Relaxed structures: amorphous Al78Mg13P9 oxide

A learned potential made each cell by melting and quenching, and DFT then relaxed it at 0 K.

A cell of the glass, with its volume free (Al30Mg5O60P4), relaxed in r2SCAN+rVV10:
99
Lattice="10.4143 0 0 0 10.4143 0 0 0 10.4143" pbc="T T T"
O 8.169 8.745 0.026
Al 6.093 1.37 0.241
O 8.564 5.081 0.194
O 2.824 9.813 0.309
Al 5.875 6.421 0.503
Al 1.173 3.403 0.616
Al 4.138 3.536 0.781
Al 0.901 8.021 1.031
Al 3.747 8.49 0.96
O 5.06 5.035 1.131
O 9.873 7.084 1.395
Al 2.136 0.404 1.62
O 1.692 2.066 1.602
Al 8.368 8.004 1.612
O 8.59 3.289 1.75
O 2.441 7.499 1.722
O 0.723 9.642 1.74
Al 9.411 5.298 1.751
O 6.828 7.19 1.81
O 0.562 4.495 1.865
O 6.031 1.251 1.974
O 4.933 8.966 2.092
O 9.23 1.01 2.363
O 4.381 3.127 2.469
Al 4.575 4.923 2.938
Al 5.092 0.073 2.977
O 3.31 0.445 2.971
P 8.94 2.378 2.951
O 2.788 5.022 3.068
O 8.775 8.857 3.125
Al 10.065 10.075 3.065
Al 5.961 2.647 3.225
O 8.767 5.607 3.343
Al 5.887 7.94 3.328
Al 1.342 3.898 3.422
O 4.607 6.691 3.4
Al 2.81 6.772 3.356
O 7.661 2.229 3.837
O 10.084 2.93 3.768
O 6.088 4.385 3.759
O 6.08 9.575 4.132
Al 3.352 1.516 4.398
O 5.154 1.57 4.417
O 0.505 10.314 4.486
O 2.225 2.823 4.647
O 7.084 7.241 4.555
O 2.11 7.583 4.65
O 0.923 5.009 4.837
Al 7.066 5.469 4.753
Al 9.738 5.663 4.789
Al 8.414 8.378 4.849
Mg 6.847 0.715 5.184
O 9.811 7.353 5.401
O 8.453 4.838 5.7
O 3.005 0.453 5.775
O 8.269 9.846 5.792
O 3.559 4.809 5.91
Al 1.252 0.068 6.003
Al 1.098 7.642 6.005
Al 1.856 3.942 6.066
O 5.948 5.581 6.216
O 8.03 2.001 6.661
Al 8.979 3.548 6.762
O 0.273 3.573 6.867
P 4.705 5.061 6.882
Al 8.916 0.474 7.03
O 1.341 9.046 6.986
O 0.162 0.911 7.104
Al 3.968 0.08 7.24
O 5.193 1.307 7.48
O 1.239 6.539 7.49
O 2.561 3.423 7.748
O 5.096 3.819 7.745
O 4.182 6.121 7.922
O 4.045 8.9 7.933
Mg 6.694 2.595 8.034
Mg 0.982 2.259 8.222
O 8.247 4.067 8.315
O 6.72 8.511 8.299
O 2.76 0.926 8.359
Al 3.922 2.365 8.352
O 9.349 6.833 8.492
Al 5.145 7.614 8.536
O 8.36 10.35 8.601
Mg 2.565 5.123 8.809
P 0.423 6.741 8.801
Mg 2.205 9.434 8.796
Al 8.099 5.683 9.016
O 6.493 6.245 9.285
P 7.375 9.437 9.316
O 0.92 8.033 9.591
O 0.836 5.586 9.666
O 7.339 2.283 9.904
O 10.385 2.83 9.875
O 4.688 2.306 10.047
O 6.222 10.195 9.985
Al 8.705 3.3 10.21
O 4.595 7.493 10.248
O 2.7 3.992 10.379

A cell of the glass, with its volume free (Al31Mg5O59P3), relaxed in r2SCAN+rVV10:
98
Lattice="10.3634 0 0 0 10.3634 0 0 0 10.3634" pbc="T T T"
O 8.252 1.352 0.13
O 4.409 5.277 0.215
O 6.977 6.507 0.334
Al 0.615 7.75 0.715
O 0.574 9.552 0.828
Al 1.477 2.477 1.004
O 3.298 2.647 0.986
O 4.095 10.069 1.011
O 6.038 1.496 1.149
O 6.933 9.263 1.139
O 0.037 6.113 1.383
Mg 5.957 5.128 1.5
Al 5.174 8.681 1.536
Al 4.326 1.346 1.643
O 2.255 7.663 1.582
Al 7.593 0.502 1.692
O 4.578 6.985 2.128
O 1.462 1.066 2.173
O 0.525 3.323 2.226
P 0.538 10.216 2.198
O 9.407 0.325 2.511
Al 0.75 5.051 2.544
O 2.529 5.369 2.485
P 3.099 6.803 2.496
O 7.426 4.468 2.812
O 0.916 9.239 3.239
O 5.58 8.993 3.315
O 4.51 1.453 3.386
O 7.288 0.671 3.5
O 5.085 4.567 3.468
Al 5.624 0.303 4.015
Al 0.619 2.898 3.996
P 6.544 4.448 4.03
O 3.003 7.237 3.995
O 0.298 4.652 4.19
Al 8.771 0.583 4.502
Mg 4.215 3.099 4.544
O 2.215 2.569 4.601
Al 6.304 8.313 4.827
Mg 1.721 8.68 4.84
O 9.833 1.977 4.932
O 6.493 3.181 4.926
O 6.876 5.662 4.965
O 0.327 7.206 4.99
O 3.042 10.077 5.343
O 7.875 8.176 5.482
O 9.998 9.905 5.477
Al 0.656 5.611 5.577
Al 3.608 6.543 5.567
O 5.729 9.928 5.607
Al 2.585 1.326 5.769
O 5.078 7.526 5.799
Al 9.563 8.218 5.82
O 2.345 5.322 5.97
O 8.04 0.826 6.288
O 4.657 5.03 6.277
O 4.097 2.068 6.365
Al 4.153 9.122 6.368
O 2.699 7.895 6.509
Al 9.899 1.03 6.661
Mg 7.107 2.508 6.68
Al 6.287 5.578 6.66
O 0.037 4.999 7.027
O 1.352 1.207 7.052
O 7.476 4.373 7.351
Al 3.3 4.816 7.381
Mg 6.679 10.031 7.393
O 10.331 7.962 7.456
Al 9.174 4.181 7.781
O 9.29 2.434 7.937
O 4.779 9.581 7.937
Al 4.34 1.975 8.083
Al 1.822 7.597 8.102
O 6.107 6.173 8.333
O 9.995 0.047 8.418
O 6.104 1.794 8.413
O 3.262 6.303 8.363
O 3.619 3.562 8.554
Al 1.626 0.509 8.713
Al 9.393 8.761 8.685
O 7.633 8.87 8.654
O 2.203 9.165 8.921
O 3.34 0.975 9.097
Al 9.57 1.466 9.394
O 9.085 4.95 9.383
Al 7.291 5.284 9.435
Al 4.705 6.556 9.411
Al 3.907 9.611 9.525
O 1.072 6.855 9.557
O 0.839 1.627 9.946
Al 6.713 2.211 10.067
Al 0.271 5.401 10.101
O 4.809 8.136 10.134
Al 3.267 4.056 10.246
O 6.673 3.897 10.258
O 1.495 4.151 10.324
O 9.303 8.027 10.282
Al 7.532 8.123 10.31

A cell of the glass, with its volume free (Al30Mg5O60P4), relaxed in r2SCAN+rVV10:
99
Lattice="10.1876 0 0 0 10.1876 0 0 0 10.1876" pbc="T T T"
P 8.303 2.199 0.084
Al 5.482 1.257 0.158
O 1.279 5.763 0.17
O 7.942 3.666 0.381
O 2.63 8.523 0.594
O 5.37 9.743 0.627
O 7.67 6.466 0.805
Al 9.633 9.859 1.027
O 0.129 8.087 1.063
O 8.985 1.495 1.228
O 5.322 2.544 1.327
O 2.849 3.729 1.259
Al 4.545 4.204 1.283
Al 5.82 6.582 1.361
Al 1.887 2.222 1.457
O 4.094 6.154 1.586
O 8.148 9.023 1.566
Al 7.967 4.616 1.836
O 0.902 0.419 1.929
O 3.233 1.068 1.856
Al 8.99 7.272 1.885
Al 6.498 9.373 1.927
Al 2.437 9.662 1.869
O 6.182 4.994 2.211
O 9.477 5.46 2.188
O 5.954 7.825 2.729
Al 4.686 1.679 2.752
O 0.877 2.909 2.792
O 6.193 0.601 2.886
Al 3.173 6.91 2.86
O 7.823 3.444 3.21
Al 0.536 4.674 3.21
O 2.907 8.677 3.267
Al 0.371 1.213 3.503
O 1.913 5.801 3.49
O 4.603 3.292 3.635
O 8.761 7.49 3.665
Al 6.197 3.975 3.761
O 9.839 9.711 3.96
O 4.227 0.874 4.291
O 4.176 6.501 4.374
Al 6.02 0.299 4.61
Al 5.603 7.565 4.568
P 8.898 8.71 4.605
O 1.749 0.963 4.734
O 9.565 1.95 4.761
Al 8.607 3.461 4.835
O 9.866 4.701 4.775
O 7.508 9.364 4.828
Al 3.202 9.667 4.831
Mg 3.297 2.369 5.079
Al 2.803 5.617 5.088
O 6.936 4.582 5.231
O 5.056 9.098 5.228
O 6.532 1.891 5.287
O 2.545 4.002 5.624
O 9.392 8.118 5.943
Al 0.498 1.327 6.002
O 6.489 7.126 6.029
Mg 9.96 6.215 6.054
O 2.497 8.918 6.178
O 1.758 6.275 6.335
O 8.326 2.914 6.627
Al 6.413 5.493 6.637
P 7.023 1.982 6.76
O 3.787 1.642 6.862
Mg 6.488 8.915 7.042
Al 1.526 4.198 7.089
O 10.072 0.265 7.179
O 7.221 0.57 7.209
O 1.046 2.468 7.225
O 4.805 5.264 7.211
Al 2.087 7.73 7.306
O 10.116 4.869 7.545
O 6.211 2.873 7.646
O 4.631 9.7 8.048
P 3.685 0.725 8.072
Mg 4.439 3.4 8.127
Al 8.727 3.995 8.051
O 7.549 5.392 8.093
Al 9.538 9.071 8.118
O 2.688 4.388 8.432
O 0.677 7.895 8.399
O 7.95 8.246 8.405
O 2.285 0.355 8.517
O 3.176 7.233 8.61
Al 0.651 1.329 8.658
Al 4.228 5.847 8.773
O 9.146 2.47 8.975
O 4.238 1.676 9.204
Al 7.358 6.818 9.221
O 9.938 10.157 9.535
O 5.616 7.049 9.678
Mg 4.251 8.563 9.66
O 7.122 1.376 9.824
O 4.863 4.561 9.788
O 1.258 2.498 10.005
Al 1.91 4.223 10.006
Al 1.344 7.457 10.057

A cell of the glass, with its volume free (Al31Mg5O59P3), relaxed in r2SCAN+rVV10:
98
Lattice="10.3714 0 0 0 10.3714 0 0 0 10.3714" pbc="T T T"
Al 9.667 3.112 0.144
O 7.86 9.009 0.107
Al 4.104 8.341 0.161
O 1.681 5.703 0.366
P 1.479 9.862 0.474
Al 8.741 0.19 0.623
O 6.947 0.865 0.724
O 4.622 4.944 0.727
Al 6.003 5.949 0.769
O 2.528 8.788 0.83
Mg 3.083 2.216 0.862
O 0.065 9.389 0.942
O 9.509 1.769 1.247
O 1.86 0.691 1.395
O 5.176 7.504 1.401
O 9.889 4.298 1.534
O 9.232 7.173 1.498
O 4.679 1.557 1.599
Al 1.178 4.81 1.799
O 7.102 5.037 1.851
P 6.096 1.29 1.961
O 2.475 3.685 1.991
Al 8.761 5.565 2.039
Al 9.658 8.613 2.549
O 8.791 10.217 2.472
O 6.809 2.515 2.586
O 6.118 0.08 2.946
Al 9.319 1.49 3.023
Al 4.982 7.232 3.129
Mg 1.729 0.349 3.394
Al 6.36 4.209 3.387
O 1.21 5.482 3.395
Al 3.124 4.48 3.465
O 3.63 6.176 3.598
O 8.226 8.317 3.733
O 0.664 8.956 3.691
O 8.865 5.735 3.822
O 0.429 1.766 3.913
O 4.71 3.73 3.861
O 6.222 6.174 3.856
Al 7.547 9.955 3.882
O 8.224 1.173 4.406
O 4.575 8.352 4.411
Al 7.675 6.878 4.529
Al 0.046 5.586 4.641
O 2.458 3.536 4.801
O 2.958 0.874 4.886
O 7.322 3.79 4.89
Al 4.008 2.574 5.157
Al 3.738 6.979 5.2
O 5.466 1.593 5.314
Al 0.994 2.745 5.278
Mg 4.726 10.13 5.329
Al 7.092 2.054 5.389
Al 0.858 8.448 5.386
O 10.166 4.043 5.511
O 6.65 9.63 5.487
O 10.185 7.007 5.699
O 2.338 7.668 5.899
Al 8.515 3.992 6.196
O 7.475 7.4 6.201
Al 2.271 0.486 6.538
O 4.22 5.984 6.543
O 0.93 9.784 6.509
P 7.432 8.895 6.627
O 8.778 9.553 6.606
O 1.476 2.085 6.913
O 8.052 2.421 6.879
O 3.923 3.067 6.895
O 3.793 10.359 7.216
O 8.617 5.304 7.313
Al 9.781 6.668 7.437
Al 4.651 4.569 7.493
Mg 2.748 6.809 7.661
O 0.986 6.012 7.903
O 6.686 8.962 7.941
Mg 10.043 9.839 8.121
Al 2.503 2.961 8.175
O 6.212 4.421 8.154
O 6.171 1.114 8.592
Al 7.692 1.973 8.559
O 9.492 7.954 8.587
Al 4.445 0.697 8.675
O 3.161 4.595 8.654
Al 7.704 5.003 8.89
O 8.771 0.686 9.203
O 3.302 1.874 9.311
Al 0.63 5.209 9.386
O 3.69 7.091 9.395
O 1.344 10.152 9.375
O 0.75 3.428 9.478
O 8.204 3.351 9.543
Al 6.67 9.917 9.491
O 9.341 5.66 9.713
O 4.891 9.716 9.828
O 7.077 6.431 9.862
Al 3.353 5.529 10.135
Al 8.648 7.424 10.087

A cell of the glass, with its volume free (Al30Mg5O60P4), relaxed in r2SCAN+rVV10:
99
Lattice="10.3914 0 0 0 10.3914 0 0 0 10.3914" pbc="T T T"
O 7.379 1.484 0.195
Al 7.782 3.234 0.216
O 9.796 0.309 0.302
Al 10.073 6.595 0.405
O 1.864 9.589 0.445
P 8.278 0.173 0.548
Al 2.558 7.935 0.563
O 3.983 4.146 0.809
Al 5.43 8.001 1.018
O 5.176 9.814 1.087
O 9.602 8.084 1.241
Al 4.002 2.481 1.328
O 0.03 5.155 1.386
O 3.942 7.018 1.365
Al 0.454 9.292 1.483
Al 1.346 3.83 1.64
O 7.929 3.551 1.9
O 2.413 2.261 2.046
Al 4.041 5.35 2.042
O 8.073 10.258 2
O 1.595 7.915 2.264
O 5.306 1.981 2.464
O 6.269 7.767 2.501
Al 5.073 0.184 2.7
O 2.378 4.996 2.652
Mg 8.218 8.381 2.679
Al 9.285 4.558 2.828
O 0.218 3.1 2.876
O 8.269 6.218 2.867
O 0.803 10.22 2.912
O 5.55 4.891 2.977
Al 1.123 1.533 3.07
Al 6.713 3.273 3.205
Al 1.505 6.404 3.308
Al 6.572 6.291 3.356
O 3.567 10.3 3.64
Al 2.195 9.036 3.741
O 6.236 10.086 3.903
O 0.006 5.785 3.97
O 8.114 4.12 4.203
O 2.876 7.221 4.16
O 6.965 2.003 4.493
Al 8.85 6.506 4.649
O 9.055 8.299 4.589
O 1.685 1.534 4.699
Mg 1.764 3.527 4.852
P 6.524 0.66 5.04
Al 3.392 1.23 5.026
O 3.748 2.994 4.97
O 6.951 6.693 5.021
O 1.659 8.96 5.376
O 5.174 0.89 5.792
O 1.853 5.242 5.789
Al 2.943 6.563 5.772
O 7.495 0.019 5.981
O 0.16 3.368 5.98
Al 8.02 3.877 5.952
O 4.411 5.658 5.991
Al 8.935 9.364 5.99
Al 4.652 3.866 6.172
O 6.342 4.3 6.17
O 10.119 0.312 6.304
O 8.991 5.487 6.255
Al 6.081 6.115 6.426
Al 1.441 10.164 6.543
Al 0.361 5.032 6.676
O 2.958 0.701 6.775
Al 9.865 1.99 6.791
O 8.297 2.588 7.062
O 0.227 6.765 7.395
O 5.226 7.738 7.435
O 8.47 8.422 7.396
Al 4.523 1.149 7.516
O 2.835 7.226 7.469
O 4.483 2.911 7.661
Al 8.861 6.728 7.719
O 7.144 6.185 7.817
O 1.192 9.419 8.131
Al 1.308 7.708 8.323
Mg 6.747 8.797 8.347
O 0.428 1.93 8.406
O 0.6 4.448 8.378
P 4.151 7.177 8.383
O 5.517 0.063 8.452
O 4.394 5.755 8.794
P 0.304 3.26 9.243
Mg 4.74 3.849 9.386
Mg 1.035 0.341 9.512
Al 7.091 5.96 9.536
O 8.871 6.297 9.544
O 3.735 8.142 9.502
O 9.306 3.304 9.819
O 6.63 4.321 9.923
O 1.262 7.08 10.003
O 7.526 9.673 9.973
Al 5.746 0.524 10.117
O 6.293 7.4 10.052
O 4.575 1.829 10.201
O 1.33 3.126 10.359

A cell of the glass, with its volume free (Al31Mg6O60P3), relaxed in r2SCAN+rVV10:
100
Lattice="10.221 0 0 0 10.221 0 0 0 10.221" pbc="T T T"
O 0.16 1.875 0.026
O 2.985 9.029 0.053
Al 6.45 3.415 0.389
O 7.184 8.633 0.543
O 6.181 1.908 1.141
Al 0.331 3.331 1.135
O 1.705 4.518 1.124
O 6.764 4.953 1.112
O 9.579 8.736 1.08
O 4.769 10.162 1.247
O 8.3 0.576 1.508
P 8.22 9.217 1.559
O 9.016 6.274 1.785
Al 3.385 8.642 1.768
Mg 5.439 6.263 1.933
O 2.277 7.2 2.027
P 5.234 1.141 2.092
O 9.105 3.432 2.231
Mg 0.295 7.334 2.183
O 4.046 2.103 2.315
Al 2.515 5.449 2.356
Al 7.99 5.075 2.512
O 4.132 4.883 2.641
O 2.548 10.03 2.554
O 1.158 2.617 2.727
O 4.625 7.889 2.803
O 7.731 8.855 2.938
Mg 7.723 1.922 3.038
O 5.975 0.796 3.33
Al 2.517 1.628 3.318
O 6.611 3.552 3.402
O 6.779 6.222 3.602
Al 4.769 3.621 3.737
Al 0.148 3.809 3.697
O 1.356 5.251 3.706
O 0.155 8.499 3.734
Al 1.611 9.403 3.878
O 8.815 4.741 4.227
Al 6.953 7.9 4.221
Al 4.142 7.737 4.5
O 3.506 2.542 4.61
O 1.692 0.728 4.652
O 8.579 1.296 4.7
Al 6.988 4.573 4.95
O 2.523 8.34 4.929
O 3.656 6.214 5.17
O 5.542 8.511 5.222
O 5.291 4.338 5.285
Al 1.887 6.048 5.252
Al 9.826 8.103 5.332
O 0.303 3.39 5.425
Mg 0.219 1.306 5.648
O 8.113 8.043 5.556
O 0.225 6.497 5.772
Al 9.361 5.017 5.914
P 7.884 1.595 6.063
O 7.534 3.067 6.124
O 6.717 0.672 6.338
Al 3.389 1.874 6.272
O 7.707 5.633 6.282
O 0.238 9.397 6.344
Al 4.112 4.895 6.431
O 3.922 0.215 6.547
O 2.242 4.866 6.523
Mg 2.265 9.358 6.622
Al 5.523 9.638 6.739
O 9.044 1.254 7.072
O 1.66 1.793 7.078
Al 1.143 3.604 7.064
Al 7.704 7.172 7.176
O 3.975 3.209 7.287
O 9.77 4.369 7.518
O 4.964 5.898 7.675
O 6.414 8.297 7.689
Al 9.516 9.703 7.877
O 2.739 7.962 7.962
O 8.935 8.011 8.199
Al 3.829 6.805 8.724
O 1.635 3.462 8.83
O 0.905 9.997 8.761
O 5.403 10.18 8.774
Al 8.686 4.315 8.877
O 7.627 5.777 8.865
Al 1.455 1.589 8.98
Al 3.519 3.537 8.98
O 8.27 0.098 9.074
Al 6.851 9.247 9.13
O 2.986 5.35 9.211
Al 5.896 5.587 9.231
Al 1.633 8.432 9.295
O 3.171 1.657 9.549
O 7.856 2.901 9.623
O 5.191 3.932 9.558
Al 1.31 5.218 9.746
Al 4.062 0.174 9.82
O 0.824 6.966 9.787
Al 8.687 1.394 10.142
O 9.872 4.591 10.092
O 5.02 6.865 10.089
Mg 9.033 6.92 10.098
